Relaxed point defects in AlNbAs4Na4 (I222)

Each is one defect in a periodic cell, named by the atoms that it adds and removes. Nearby atoms may have rearranged, and its site needn't be the most stable one. Unless it was free, the lattice is the bulk crystal's, which may come from another functional.

One interstitial H atom (Al5As20HNa20Nb5, charge +1), loosely relaxed in r2SCAN:
51
Lattice="-3.3947 6.0718 -9.0596 -3.3947 -6.0718 -9.0596 -10.1841 6.0718 3.0199" pbc="T T T"
Na -9.313 1.713 -16.66
Nb -6.815 -0.028 -15.042
Na -14.633 4.114 -13.675
As -5.407 -1.39 -13.609
As -8.226 1.345 -13.597
As -11.702 4.763 -13.576
Na -11.24 1.835 -13.516
Nb -10.221 6.067 -12.067
Al -6.757 0.035 -12.045
Na -4.395 -1.776 -10.573
As -8.177 -1.368 -10.574
Na -9.182 1.73 -10.598
As -8.806 4.675 -10.573
As -11.617 7.446 -10.558
As -5.304 1.342 -10.538
As -12.17 1.375 -10.539
Na -12.541 4.293 -10.505
Na -5.803 4.285 -10.518
Na -14.562 7.862 -10.444
Nb -6.763 -0.018 -9.049
Al -10.204 6.058 -9.049
As -8.173 1.369 -7.562
Na -11.15 1.755 -7.567
Na -7.84 4.323 -7.597
Na -12.517 7.858 -7.575
Na -9.167 -1.727 -7.499
As -5.385 -1.421 -7.53
Na -4.453 1.768 -7.482
As -11.582 4.67 -7.521
As -4.81 4.731 -7.527
As -8.836 7.482 -7.54
Al -13.562 -0.006 -6.046
Al -6.799 -0.04 -6.03
Nb -10.193 6.076 -6.024
Na -4.397 -1.733 -4.551
Na -2.417 1.708 -4.561
Na -8.924 1.934 -4.601
H -10.875 0.5 -4.489
As -12.1 1.443 -4.525
As -5.4 1.354 -4.515
Na -12.583 4.406 -4.459
As -8.699 4.799 -4.511
As -11.682 7.358 -4.505
Na -5.769 4.285 -4.422
Al -10.186 6.073 -2.993
As -1.429 1.366 -1.463
Na -4.446 1.741 -1.463
Na -7.783 4.327 -1.534
As -11.604 4.704 -1.47
Nb -10.19 6.082 0.029
As -8.732 4.731 1.533

One interstitial H atom (Al5As20HNa20Nb5, charge -1), loosely relaxed in r2SCAN:
51
Lattice="-3.3947 6.0718 -9.0596 -3.3947 -6.0718 -9.0596 -10.1841 6.0718 3.0199" pbc="T T T"
Na -9.139 1.914 -16.605
Nb -6.735 -0.214 -15.302
Na -14.435 4.302 -13.705
As -8.156 1.222 -13.592
Na -11.088 1.668 -13.573
As -11.491 4.65 -13.587
As -5.309 -1.333 -13.423
Al -6.747 0.001 -12.037
Na -9.077 1.739 -10.698
Na -4.414 -1.649 -10.593
As -12.062 1.291 -10.625
Na -5.815 4.394 -10.611
As -8.781 4.722 -10.559
As -11.702 7.388 -10.591
As -8.145 -1.369 -10.474
As -5.434 1.475 -10.486
Na -12.594 4.248 -10.509
Na -14.747 7.782 -10.545
Al -10.207 6.117 -9.07
Nb -6.768 0.05 -8.99
As -5.189 5.046 -7.74
Na -7.961 4.228 -7.645
As -11.597 4.717 -7.557
As -8.783 7.486 -7.566
Na -12.644 7.799 -7.628
Na -9.175 -1.72 -7.52
As -5.262 -1.254 -7.505
As -8.277 1.318 -7.477
Na -11.238 1.767 -7.548
Na -4.403 2.161 -7.495
H -2.788 4.19 -6.75
Nb -10.185 6.102 -6.065
Al -6.733 0.05 -6.004
Na -4.47 -1.882 -4.583
As -12.136 1.291 -4.619
Na -9.181 1.761 -4.569
Na -2.349 1.844 -4.632
As -8.76 4.706 -4.585
As -11.616 7.438 -4.557
As -5.366 1.444 -4.478
Na -12.519 4.285 -4.498
Na -5.738 4.398 -4.444
Al -10.174 6.07 -3.068
Nb -6.786 0.021 -3.01
As -1.337 1.472 -1.66
Na -7.775 4.239 -1.579
As -11.609 4.702 -1.565
Na -4.332 1.755 -1.474
Al -0.059 0.023 -0.107
Nb -10.155 6.056 -0.074
As -8.806 4.662 1.471

One interstitial H atom (Al5As20HNa20Nb5, atomic moments summing to 0.7 μB), loosely relaxed in r2SCAN:
51
Lattice="-3.3947 6.0718 -9.0596 -3.3947 -6.0718 -9.0596 -10.1841 6.0718 3.0199" pbc="T T T"
Na -9.16 1.795 -16.699
Nb -6.784 -0.019 -15.15
Na -14.535 4.346 -13.705
As -8.228 1.346 -13.618
Na -11.193 1.769 -13.576
As -11.567 4.721 -13.626
As -5.251 -1.309 -13.518
Al -6.806 0.021 -12.102
Na -4.386 -1.755 -10.559
As -8.2 -1.366 -10.594
As -12.121 1.356 -10.604
As -5.343 1.35 -10.607
Na -9.161 1.764 -10.644
Na -12.466 4.283 -10.558
Na -5.789 4.306 -10.583
As -8.773 4.728 -10.612
As -11.629 7.442 -10.615
Na -14.612 7.888 -10.578
Nb -6.776 0.01 -9.094
Al -10.179 6.108 -9.097
As -4.907 4.765 -7.651
As -5.34 -1.335 -7.577
As -8.216 1.364 -7.597
Na -4.417 1.805 -7.552
Na -7.856 4.303 -7.645
As -11.588 4.728 -7.582
As -8.745 7.456 -7.579
Na -12.57 7.834 -7.648
Na -9.148 -1.748 -7.548
Na -11.202 1.774 -7.549
Al -6.766 0.037 -6.077
Nb -10.182 6.107 -6.075
H -3.072 4.216 -5.766
Na -4.435 -1.768 -4.626
As -12.128 1.339 -4.596
As -5.354 1.413 -4.556
Na -9.154 1.762 -4.631
Na -2.363 1.759 -4.577
As -8.788 4.716 -4.571
As -11.604 7.482 -4.569
Na -12.516 4.302 -4.502
Na -5.81 4.352 -4.524
Nb -6.78 0.036 -3.058
Al -10.187 6.104 -3.059
As -1.407 1.383 -1.567
Na -7.808 4.311 -1.608
As -11.619 4.738 -1.551
Na -4.391 1.771 -1.493
Nb -10.172 6.081 -0.042
As -8.759 4.705 1.461
Al -10.191 6.07 2.968
